Relaxed structures from a DFT study of these cases:
- the reaction O-H* + Ru(EtCp)2 → O-Ru(EtCp)* + EtCpH (Ru(EtCp)2 = bis(ethylcyclopentadienyl)ruthenium) at a full inhibitor layer of butylphosphonic acid (bound by BuPO3H2 + OH* → PC4H10O3* + H2O; 3.3 per nm²), less one molecule per cell, on amorphous HfO2 with 6.7 OH per nm²
- bis(ethylcyclopentadienyl)ruthenium adsorbed on a full inhibitor layer of butylphosphonic acid (bound by BuPO3H2 + OH* → PC4H10O3* + H2O; 3.3 per nm²), less one molecule per cell, on amorphous HfO2 with 6.7 OH per nm²
- the reaction [C4H9O3P]H* + Ru(EtCp)2 → [C4H9O3P]Ru(EtCp)* + EtCpH (Ru(EtCp)2 = bis(ethylcyclopentadienyl)ruthenium) at a full inhibitor layer of butylphosphonic acid (bound by BuPO3H2 + OH* → PC4H10O3* + H2O; 3.3 per nm²), less one molecule per cell, on amorphous HfO2 with 6.7 OH per nm²
- the reaction [C4H10O3P]H* + Ru(EtCp)2 → [C4H10O3P]Ru(EtCp)* + EtCpH (Ru(EtCp)2 = bis(ethylcyclopentadienyl)ruthenium) at a full inhibitor layer of butylphosphonic acid (bound by BuPO3H2 + OH* → PC4H10O3* + H2O; 3.3 per nm²) on amorphous HfO2 with 6.7 OH per nm²
- bis(ethylcyclopentadienyl)ruthenium adsorbed on a full inhibitor layer of butylphosphonic acid (bound by BuPO3H2 + OH* → PC4H10O3* + H2O; 3.3 per nm²) on amorphous HfO2 with 6.7 OH per nm²
- the reaction O-H* + Ru(EtCp)2 → O-Ru(EtCp)* + EtCpH (Ru(EtCp)2 = bis(ethylcyclopentadienyl)ruthenium) at a full inhibitor layer of butylphosphonic acid (bound by BuPO3H2 + OH* → PC4H10O3* + H2O; 3.3 per nm²) on amorphous HfO2 with 6.7 OH per nm²

They can include metastable forms and reference structures, such as a clean host or a free molecule. Learned potentials proposed many of the starting structures, and made any amorphous part.

A slab (C30H68Hf28O71P4Ru), relaxed in r2SCAN+rVV10 with the first 49 atoms held:
202
Lattice="11.0452 0 0 -0.3012 10.8186 0 0 0 35" pbc="T T F"
H 3.936 6.808 6
O 4.147 7.473 6.655
H 0.503 1.544 7.021
H 2.618 3.776 7.005
O 1.034 0.885 7.479
O 1.971 3.436 7.627
H 6.892 8.544 7.691
O 1.544 9.102 7.869
O 9.528 8.735 8.066
Hf 3.057 7.979 8.209
H 4.377 10.627 8.22
O 2.018 6.307 8.3
O 4.565 9.685 8.311
O 6.901 8.257 8.61
Hf -0.088 9.996 8.559
O 10.165 4.413 8.75
Hf 2.333 1.742 8.914
O 4.261 1.958 8.916
Hf 1.026 4.792 8.981
H 6.879 6.044 8.958
O 9.872 0.572 9.287
O 6.962 5.309 9.578
O 7.571 2.533 9.751
Hf 8.725 8.243 9.782
O 1.72 0.124 9.932
Hf 5.617 9.168 10.042
O 1.548 3.061 10.13
Hf 8.717 4.309 10.109
O 3.958 7.954 10.117
Hf 5.618 2.347 10.356
O 9.403 6.454 10.389
O 10.53 9.066 10.431
O 5.564 0.263 10.567
Hf 8.797 1.012 10.78
O 7.66 9.826 10.836
O 0.983 5.385 10.872
O 5.046 4.194 10.951
O 6.887 7.56 10.973
O 9.74 2.813 11.216
Hf 6.206 5.764 11.69
O 1.466 8.172 11.661
Hf 0.733 10.249 11.7
Hf -0.152 6.857 11.828
Hf 0.517 3.438 11.92
O 7.726 4.499 11.956
O 4.279 2.079 12.061
O 6.846 1.814 12.203
Hf 3.387 7.977 12.179
O 5.192 9.052 12.168
O 9.963 0.145 12.257
O 0.984 1.453 12.312
O 4.203 6.109 12.34
O 10.354 5.005 12.648
O 2.843 10.166 12.565
Hf 5.13 0.313 12.711
Hf 3.998 4.024 12.721
O 9.391 8.084 12.73
Hf 7.38 8.696 12.729
O 2.135 3.692 13.19
O 6.775 6.848 13.4
O 6.692 10.472 13.485
Hf 7.451 3.095 13.641
O 0.466 9.892 13.706
O 5.599 4.101 13.927
O 0.377 6.863 13.9
Hf 10.834 1.048 13.959
O 8.89 1.746 14.162
O 3.05 8.06 14.228
O 0.008 3.099 14.27
O 4.425 0.309 14.632
O 8.236 4.793 14.555
Hf 10.251 5.065 14.675
Hf 10.136 8.559 14.699
Hf 2.337 10.144 14.689
O 7.934 8.739 14.805
O 3.241 5.168 14.879
O 1.667 1.144 15.046
H 4.758 7.209 15.017
Hf 7.936 0.164 15.105
O 6.677 1.914 15.23
Hf 1.906 3.289 15.275
Hf 7.445 6.6 15.313
Hf 1.856 6.885 15.403
O 9.647 10.541 15.407
O 5.313 6.713 15.64
O 9.483 6.787 15.595
O 0.935 5.077 15.753
O 0.79 8.547 15.822
O 3.888 2.823 15.906
Hf 4.824 4.646 15.923
Hf 5.232 1.369 16.608
O 6.756 5.009 16.643
O 3.058 9.616 16.601
O 6.278 10.473 16.601
O 9.682 4.029 16.687
H 6.134 9.523 16.704
H 10.186 0.899 16.763
H 7.327 4.244 16.806
O 0.887 2.835 17.113
O 7.442 7.643 17.236
O 9.765 1.569 17.354
O 2.39 6.93 17.405
P 10.466 3 17.487
O 3.851 4.922 17.717
H 9.035 5.403 17.716
H 0.508 9.813 17.696
O 3.79 0.756 18.017
O 6.122 2.246 18.04
P 2.809 10.215 17.979
H 1.17 0.676 18.106
P 3.32 6.202 18.371
C 1.078 10.456 18.374
H 8.257 0.547 18.555
O 8.702 5.807 18.55
P 7.93 7.175 18.58
O 4.462 7.132 18.781
H 10.055 8.127 18.844
H 5.718 9.835 18.754
H 3.891 8.43 18.881
H 5.811 4.287 19.049
H 8.774 9.323 18.95
O 3.396 9.313 19.097
H 3.683 2.75 19.229
C 10.282 3.44 19.212
H 10.378 4.527 19.226
H 5.827 6.974 19.218
C 9.081 8.337 19.299
C 7.755 0.261 19.464
H 9.239 3.234 19.484
H 1.318 5.645 19.454
O 6.789 6.985 19.606
C 6.238 10.319 19.555
H 1.235 2.946 19.816
C 2.343 5.744 19.825
C 0.703 10.168 19.828
C 4.393 2.959 20.015
C 5.343 4.132 20.018
H 0.703 9.086 19.989
H 10.711 10.493 19.965
H 2.656 4.748 20.143
Ru 6.25 1.604 20.212
C 0.22 2.86 20.217
H 4.856 5.071 20.31
H 0.035 1.793 20.362
H 1.946 1.066 20.717
H 8.043 4.825 20.743
H 2.173 7.734 20.668
C 8.144 0.671 20.766
H 10.843 6.996 20.791
C 9.153 8.299 20.828
H 2.584 10.417 20.831
C 5.847 10.327 20.91
C 1.57 10.813 20.903
H 9.024 1.24 21.03
C 2.38 6.716 21.014
C 6.308 3.644 21.06
H 9.342 6.183 21.129
C 4.435 2.296 21.244
H 4.505 7.028 21.21
H 8.14 8.32 21.238
H 9.646 9.21 21.176
H 0.093 4.68 21.329
H 4.956 9.861 21.308
C 9.909 7.087 21.352
C 0.124 3.609 21.547
H 3.747 1.55 21.608
C 7.478 4.408 21.576
C 7.133 0.219 21.678
H 1.563 6.444 21.689
C 3.663 6.728 21.836
C 5.624 2.737 21.909
H 10.208 3.38 22.02
H 6.506 6.304 22.002
H 2.224 3.591 22.083
H 8.143 3.719 22.106
H 3.88 5.713 22.192
C 1.025 10.55 22.297
H 0.316 0.134 22.422
C 1.257 3.339 22.525
C 7.035 5.516 22.538
H 0.977 9.476 22.486
H 3.362 8.696 22.694
H 1.294 2.291 22.824
C 10.209 7.153 22.843
H 5.935 2.446 22.901
H 7.889 5.964 23.044
C 3.555 7.672 23.026
H 1.959 0.167 23.075
H -0.106 7.932 23.069
C 7.191 0.287 23.17
H 10.611 6.206 23.213
H 6.367 5.113 23.303
H 1.141 3.938 23.431
H 9.311 7.379 23.42
H 8.64 9.837 23.4
H 7.708 1.199 23.482
H 7.111 8.961 23.452
H 6.176 0.336 23.575
H 4.474 7.677 23.616
H 2.733 7.385 23.688
C 7.608 9.886 23.753
H 7.621 9.929 24.843

A slab (C23H58Hf28O71P4Ru), relaxed in r2SCAN+rVV10 with the first 49 atoms held:
185
Lattice="11.0452 0 0 -0.3012 10.8186 0 0 0 35" pbc="T T F"
H 3.936 6.808 6
O 4.147 7.473 6.655
H 0.503 1.544 7.021
H 2.618 3.776 7.005
O 1.034 0.885 7.479
O 1.971 3.436 7.627
H 6.892 8.544 7.691
O 1.544 9.102 7.869
O 9.528 8.735 8.066
Hf 3.057 7.979 8.209
H 4.377 10.627 8.22
O 2.018 6.307 8.3
O 4.565 9.685 8.311
O 6.901 8.257 8.61
Hf -0.088 9.996 8.559
O 10.165 4.413 8.75
Hf 2.333 1.742 8.914
O 4.261 1.958 8.916
Hf 1.026 4.792 8.981
H 6.879 6.044 8.958
O 9.872 0.572 9.287
O 6.962 5.309 9.578
O 7.571 2.533 9.751
Hf 8.725 8.243 9.782
O 1.72 0.124 9.932
Hf 5.617 9.168 10.042
O 1.548 3.061 10.13
Hf 8.717 4.309 10.109
O 3.958 7.954 10.117
Hf 5.618 2.347 10.356
O 9.403 6.454 10.389
O 10.53 9.066 10.431
O 5.564 0.263 10.567
Hf 8.797 1.012 10.78
O 7.66 9.826 10.836
O 0.983 5.385 10.872
O 5.046 4.194 10.951
O 6.887 7.56 10.973
O 9.74 2.813 11.216
Hf 6.206 5.764 11.69
O 1.466 8.172 11.661
Hf 0.733 10.249 11.7
Hf -0.152 6.857 11.828
Hf 0.517 3.438 11.92
O 7.726 4.499 11.956
O 4.279 2.079 12.061
O 6.846 1.814 12.203
Hf 3.387 7.977 12.179
O 5.192 9.052 12.168
O 9.94 0.159 12.272
O 0.985 1.454 12.31
O 4.209 6.094 12.379
O 10.349 5.028 12.646
O 2.805 10.143 12.565
Hf 5.163 0.303 12.664
Hf 7.398 8.695 12.728
Hf 4.039 3.994 12.778
O 9.407 8.079 12.763
O 2.14 3.825 13.166
O 6.743 6.878 13.406
O 6.698 10.451 13.483
Hf 7.444 3.099 13.648
O 0.428 9.878 13.695
O 0.365 6.883 13.946
Hf 10.821 1.056 13.966
O 5.637 4.103 13.985
O 8.882 1.757 14.236
O 0.018 3.123 14.176
O 3.074 8.04 14.237
O 4.402 0.241 14.535
O 8.208 4.866 14.518
Hf 10.212 5.061 14.677
Hf 10.171 8.562 14.728
Hf 2.252 10.093 14.712
O 7.971 8.746 14.797
O 1.632 1.116 15.015
H 4.751 6.942 14.993
Hf 7.933 0.14 15.124
O 6.585 1.788 15.102
O 3.237 5.122 15.12
Hf 1.874 3.343 15.229
Hf 7.398 6.642 15.323
Hf 1.918 6.819 15.407
O 9.659 10.544 15.443
O 3.797 2.736 15.54
O 5.327 6.566 15.675
O 9.494 6.812 15.728
O 0.864 5.105 15.8
O 0.945 8.635 15.805
Hf 4.948 4.46 16.135
Hf 4.988 1.219 16.261
O 9.638 3.792 16.431
O 6.901 5.12 16.732
O 3.25 10.206 16.689
O 6.303 10.594 16.698
H 10.147 0.864 16.929
H 7.55 4.416 16.877
H 6.25 9.668 16.986
O 0.892 2.819 17.071
O 7.255 7.894 17.187
O 5.579 2.874 17.327
H 9.494 6.774 17.332
P 10.461 2.991 17.418
O 2.551 7.049 17.372
O 9.836 1.526 17.591
O 3.988 5.011 17.899
H 0.844 9.866 17.921
H 1.348 0.793 18.038
P 3.065 10.49 18.212
O 4.045 1.083 18.268
O 9.272 6.854 18.322
P 3.363 6.293 18.415
P 7.921 7.619 18.509
C 1.312 10.663 18.513
H 10.488 4.837 18.765
O 4.506 7.228 18.937
H 9.19 9.56 18.907
C 10.214 3.8 18.983
H 4.19 8.269 18.99
H 9.133 3.829 19.121
O 3.74 9.514 19.135
H 7.468 9.851 19.089
Ru 5.511 2.233 19.284
H 1.341 5.597 19.33
H 6.072 6.826 19.25
H 8.237 1.6 19.412
C 8.274 9.16 19.358
O 7.043 6.743 19.466
C 2.288 5.889 19.792
H 0.115 0.148 20.006
C 7.413 1.91 20.04
H 7.468 4.18 19.999
C 0.853 10.617 19.97
H 0.95 3.293 20.063
C 10.917 3.329 20.243
C 7.02 3.257 20.338
H 2.691 4.999 20.283
H 2.076 7.991 20.264
H 0.833 9.579 20.312
H 10.606 2.312 20.503
H 2.101 1.635 20.605
H 6.167 10.763 20.642
C 6.474 1.023 20.695
C 2.087 7.035 20.794
H 10.375 8.179 20.819
H 5.031 5.138 20.896
C 8.412 9.043 20.879
H 3.005 0.191 20.976
C 1.992 0.604 20.954
H 10.76 5.31 21.035
H 9.093 7.008 21.016
C 5.83 3.196 21.134
H 1.104 6.928 21.262
C 9.426 8.001 21.332
H 7.434 8.802 21.309
H 8.692 10.026 21.274
C 5.517 1.818 21.386
C 10.617 4.287 21.397
H 4.136 7.138 21.448
H 9.555 4.209 21.658
C 5.123 4.384 21.681
C 3.14 7.084 21.894
H 4.678 1.459 21.964
H 4.11 4.099 21.98
C 1.384 0.57 22.349
H 0.369 0.976 22.341
H 3.045 9.204 22.295
H 1.495 4.091 22.374
H 3.099 6.147 22.459
C 0.432 4.062 22.631
H 6.874 5.311 22.557
H 1.021 10.363 22.717
C 9.633 8.008 22.838
C 2.942 8.261 22.835
C 5.883 4.978 22.871
H 1.969 1.149 23.067
H 0.232 3.093 23.09
H 10.347 7.242 23.146
H 10.009 8.976 23.18
H 5.352 5.836 23.286
H 1.948 8.239 23.29
H 0.251 4.829 23.387
H 8.693 7.814 23.362
H 3.677 8.255 23.642
H 6.01 4.236 23.661

A slab (C16H50Hf28O71P4), relaxed in r2SCAN+rVV10 with the first 49 atoms held:
169
Lattice="11.0452 0 0 -0.3012 10.8186 0 0 0 32.5" pbc="T T F"
H 3.936 6.808 6
O 4.147 7.473 6.655
H 0.503 1.544 7.021
H 2.618 3.776 7.005
O 1.034 0.885 7.479
O 1.971 3.436 7.627
H 6.892 8.544 7.691
O 1.544 9.102 7.869
O 9.528 8.735 8.066
Hf 3.057 7.979 8.209
H 4.377 10.627 8.22
O 2.018 6.307 8.3
O 4.565 9.685 8.312
O 6.901 8.257 8.61
Hf -0.088 9.996 8.559
O 10.165 4.413 8.75
Hf 2.333 1.742 8.914
O 4.261 1.958 8.916
Hf 1.026 4.792 8.981
H 6.879 6.044 8.958
O 9.872 0.572 9.287
O 6.962 5.309 9.578
O 7.571 2.533 9.751
Hf 8.725 8.243 9.782
O 1.72 0.124 9.932
Hf 5.617 9.168 10.042
O 1.548 3.061 10.13
Hf 8.717 4.309 10.109
O 3.958 7.954 10.117
Hf 5.618 2.347 10.356
O 9.403 6.454 10.389
O 10.53 9.066 10.431
O 5.564 0.263 10.567
Hf 8.797 1.012 10.78
O 7.66 9.826 10.836
O 0.983 5.385 10.872
O 5.046 4.194 10.951
O 6.887 7.56 10.973
O 9.74 2.813 11.216
Hf 6.206 5.764 11.69
O 1.466 8.172 11.661
Hf 0.733 10.249 11.7
Hf -0.152 6.857 11.828
Hf 0.517 3.438 11.92
O 7.726 4.499 11.956
O 4.279 2.079 12.061
O 6.846 1.814 12.203
Hf 3.387 7.977 12.179
O 5.192 9.052 12.168
O 9.942 0.152 12.266
O 0.981 1.451 12.31
O 4.205 6.096 12.372
O 2.815 10.146 12.572
Hf 5.155 0.304 12.669
O 10.359 5.022 12.654
Hf 7.395 8.703 12.729
Hf 4.018 4.006 12.766
O 9.407 8.077 12.762
O 2.133 3.759 13.182
O 6.748 6.88 13.397
O 6.686 10.455 13.502
Hf 7.446 3.095 13.649
O 0.44 9.872 13.692
O 0.369 6.874 13.941
Hf 10.821 1.051 13.958
O 5.621 4.077 13.972
O 8.877 1.749 14.225
O -0.001 3.112 14.21
O 3.092 8.04 14.232
O 8.213 4.858 14.51
O 4.399 0.266 14.559
Hf 10.216 5.062 14.694
Hf 10.175 8.546 14.723
Hf 2.254 10.082 14.718
O 7.969 8.747 14.797
O 1.631 1.109 15.026
O 3.251 5.095 15.035
H 4.742 6.987 14.963
Hf 7.939 0.145 15.138
O 6.584 1.806 15.137
Hf 1.862 3.313 15.263
Hf 7.408 6.656 15.315
Hf 1.933 6.81 15.394
O 9.67 10.519 15.408
O 5.316 6.574 15.625
O 3.781 2.731 15.701
O 9.492 6.812 15.718
O 0.889 5.089 15.8
O 0.957 8.619 15.797
Hf 4.944 4.5 16.067
Hf 5 1.183 16.301
O 9.611 3.898 16.521
H 10.133 0.81 16.732
O 6.889 5.136 16.689
O 3.257 10.132 16.688
O 6.308 10.567 16.696
H 7.548 4.439 16.824
H 6.282 9.64 16.989
O 0.806 2.79 17.089
O 7.221 7.865 17.185
O 9.696 1.475 17.32
O 5.758 2.881 17.328
O 2.641 6.997 17.302
P 10.363 2.929 17.408
H 9.418 6.647 17.443
O 4.04 4.958 17.856
H 1.319 0.684 18.004
H 0.904 9.746 18.146
H 5.391 2.956 18.217
P 3.108 10.489 18.195
O 4.162 1.001 18.283
P 3.358 6.217 18.413
O 9.116 6.68 18.394
P 7.813 7.55 18.538
C 1.373 10.639 18.578
H 9.052 9.541 18.741
H 8.014 3.973 18.786
C 10.056 3.365 19.117
H 1.606 4.817 19.096
O 4.371 7.121 19.114
H 3.99 8.471 19.062
O 3.763 9.495 19.163
H 7.376 9.744 19.225
H 8.182 2.299 19.28
H 10.435 4.381 19.265
H 5.876 6.864 19.317
C 8.249 9.092 19.34
C 8.565 3.31 19.458
O 6.879 6.758 19.489
C 2.084 5.686 19.56
H 1.333 6.484 19.588
H 10.636 2.692 19.758
C 1.054 10.784 20.066
H 0.267 0.059 20.175
H 1.818 2.069 20.193
H 10.655 8.355 20.373
H 6.224 4.33 20.492
H 1.339 9.866 20.589
H 3.118 1.024 20.708
C 2.032 1.148 20.75
C 8.65 9.001 20.814
C 8.261 3.731 20.89
H 3.329 4.583 20.947
H 9.608 7.072 20.927
H 8.628 4.752 21.046
C 2.564 5.369 20.973
H 6.381 2.658 21.051
C 9.865 8.122 21.095
C 6.766 3.674 21.178
H 8.859 10.019 21.163
H 3.051 6.256 21.391
H 7.796 8.644 21.398
H 1.032 3.969 21.54
H 8.808 3.089 21.591
H 0.584 5.643 21.763
C 1.415 4.937 21.878
C 1.586 1.279 22.199
H 6.539 3.995 22.196
H 0.509 1.463 22.269
C 10.381 8.314 22.514
H 2.096 2.096 22.708
H 0.216 7.7 22.712
H 10.657 9.357 22.687
H 1.799 0.36 22.751
H 9.617 8.048 23.248
C 1.819 4.86 23.342
H 2.685 4.206 23.478
H 2.095 5.847 23.721
H 1.01 4.476 23.966

A slab (C30H68Hf28O71P4Ru), relaxed in r2SCAN+rVV10 with the first 49 atoms held:
202
Lattice="11.0452 0 0 -0.3012 10.8186 0 0 0 35" pbc="T T F"
H 3.936 6.808 6
O 4.147 7.473 6.655
H 0.503 1.544 7.021
H 2.618 3.776 7.005
O 1.034 0.885 7.479
O 1.971 3.436 7.627
H 6.892 8.544 7.691
O 1.544 9.102 7.869
O 9.528 8.735 8.066
Hf 3.057 7.979 8.209
H 4.377 10.627 8.22
O 2.018 6.307 8.3
O 4.565 9.685 8.311
O 6.901 8.257 8.61
Hf -0.088 9.996 8.559
O 10.165 4.413 8.75
Hf 2.333 1.742 8.914
O 4.261 1.958 8.916
Hf 1.026 4.792 8.981
H 6.879 6.044 8.958
O 9.872 0.572 9.287
O 6.962 5.309 9.578
O 7.571 2.533 9.751
Hf 8.725 8.243 9.782
O 1.72 0.124 9.932
Hf 5.617 9.168 10.042
O 1.548 3.061 10.13
Hf 8.717 4.309 10.109
O 3.958 7.954 10.117
Hf 5.618 2.347 10.356
O 9.403 6.454 10.389
O 10.53 9.066 10.431
O 5.564 0.263 10.567
Hf 8.797 1.012 10.78
O 7.66 9.826 10.836
O 0.983 5.385 10.872
O 5.046 4.194 10.951
O 6.887 7.56 10.973
O 9.74 2.813 11.216
Hf 6.206 5.764 11.69
O 1.466 8.172 11.661
Hf 0.733 10.249 11.7
Hf -0.152 6.857 11.828
Hf 0.517 3.438 11.92
O 7.726 4.499 11.956
O 4.279 2.079 12.061
O 6.846 1.814 12.203
Hf 3.387 7.977 12.179
O 5.192 9.052 12.168
O 9.945 0.147 12.253
O 0.977 1.452 12.284
O 4.206 6.093 12.375
O 10.335 5.024 12.628
O 2.819 10.155 12.571
Hf 5.146 0.295 12.678
Hf 7.382 8.677 12.747
Hf 4.027 4.007 12.763
O 9.398 8.08 12.766
O 2.142 3.767 13.174
O 6.749 6.861 13.435
O 6.694 10.444 13.498
Hf 7.427 3.085 13.662
O 0.438 9.87 13.684
Hf 10.804 1.054 13.923
O 0.382 6.866 13.904
O 5.593 4.044 14.017
O 8.865 1.748 14.217
O -0.016 3.112 14.162
O 3.1 8.047 14.24
O 8.187 4.851 14.522
O 4.425 0.197 14.595
Hf 10.197 5.043 14.652
Hf 10.172 8.537 14.711
Hf 2.227 10.1 14.735
O 7.955 8.728 14.837
O 1.615 1.143 14.949
Hf 7.941 0.13 15.134
O 3.264 5.087 15.056
H 4.772 7.03 15.058
O 6.577 1.777 15.158
Hf 1.862 3.297 15.232
Hf 1.913 6.795 15.343
Hf 7.435 6.649 15.392
O 9.676 10.503 15.369
O 0.874 5.065 15.745
O 5.335 6.602 15.721
O 9.523 6.784 15.663
O 3.75 2.704 15.804
O 0.954 8.604 15.778
Hf 4.936 4.493 16.105
Hf 5.007 1.147 16.343
O 9.578 3.893 16.501
H 10.138 0.754 16.611
O 6.878 5.101 16.719
O 2.941 10.474 16.732
O 6.346 10.517 16.695
H 7.536 4.41 16.883
O 0.771 2.785 17.019
H 6.386 9.624 17.073
O 9.673 1.432 17.173
P 10.33 2.883 17.335
O 2.48 6.877 17.301
O 5.743 2.869 17.364
H 9.653 6.285 17.437
O 7.544 7.761 17.408
O 4.031 4.959 17.925
H 10.372 8.898 18.029
H 5.401 2.927 18.262
P 3.013 10.619 18.289
O 4.571 0.699 18.385
H 1.927 1.718 18.439
P 3.104 6.068 18.423
O 9.413 6.338 18.389
H 8.995 9.906 18.416
H 1.015 0.231 18.618
H 7.999 2.458 18.554
P 8.449 7.59 18.623
C 9.556 9.028 18.754
C 1.933 0.743 18.926
H 1.693 4.272 19.041
O 3.056 9.329 19.039
C 9.995 3.173 19.062
H 8.039 4.064 19.234
H 0.878 5.825 19.171
H 3.598 8.026 19.173
C 8.485 3.067 19.32
H 10.374 4.153 19.347
O 3.898 7.04 19.334
H 5.362 9.441 19.288
C 1.807 5.297 19.405
H 10.546 2.412 19.626
H 1.048 8.422 19.948
O 7.825 7.345 19.971
H 6.255 1.596 20.108
H 7.795 10.203 20.083
C 10.116 9.259 20.166
H 10.481 10.289 20.237
C 5.67 9.602 20.303
C 2.007 0.879 20.449
H 5.43 5.564 20.445
H 3.078 2.745 20.493
H -0.175 7.28 20.503
H 4.1 1.337 20.605
C 0.179 8.311 20.604
H 8.637 1.474 20.742
C 8.154 2.456 20.672
H 6.14 3.256 20.678
C 6.962 10.02 20.738
H 1.059 1.289 20.821
C 6.65 2.304 20.84
C 3.152 1.751 20.949
C 2.08 5.337 20.907
H 9.309 9.163 20.896
H 1.803 10.702 20.887
H 8.009 5.399 21.036
H 3.035 4.847 21.132
H 2.203 6.381 21.207
C 5.907 5.868 21.365
H 8.591 3.059 21.476
H 0.907 3.632 21.489
H 0.013 5.136 21.479
H 3.836 9.152 21.464
C 4.872 9.456 21.464
Ru 6.528 8.034 21.574
C 0.982 4.695 21.743
H 6.372 1.94 21.833
C 7.266 5.415 21.831
C 0.569 8.577 22.056
C 6.985 10.124 22.145
H 0.832 9.626 22.211
H 7.219 4.416 22.29
C 5.25 6.51 22.425
H 1.424 7.974 22.371
C 3.167 1.859 22.466
H 4.194 6.727 22.487
C 5.675 9.769 22.617
H 10.785 8.355 22.731
H 3.948 2.54 22.814
H 7.817 10.446 22.754
H 3.354 0.88 22.917
H 2.211 2.218 22.855
C 7.52 6.487 22.864
H 9.639 6.566 22.919
C 1.239 4.861 23.236
C 6.263 6.897 23.372
H 2.24 4.513 23.5
H 1.165 5.912 23.529
C 8.802 6.593 23.622
H 3.083 9.585 23.701
H 0.521 4.299 23.836
C 5.203 9.932 24.028
H 8.963 4.486 24.142
H 8.85 7.558 24.136
H 5.391 0.192 24.198
H 6.097 7.417 24.304
H 3.951 8.161 24.261
C 3.884 9.245 24.36
C 8.956 5.458 24.64
H 5.991 9.611 24.717
H 9.888 5.554 25.199
H 8.127 5.462 25.352
H 3.584 9.468 25.384
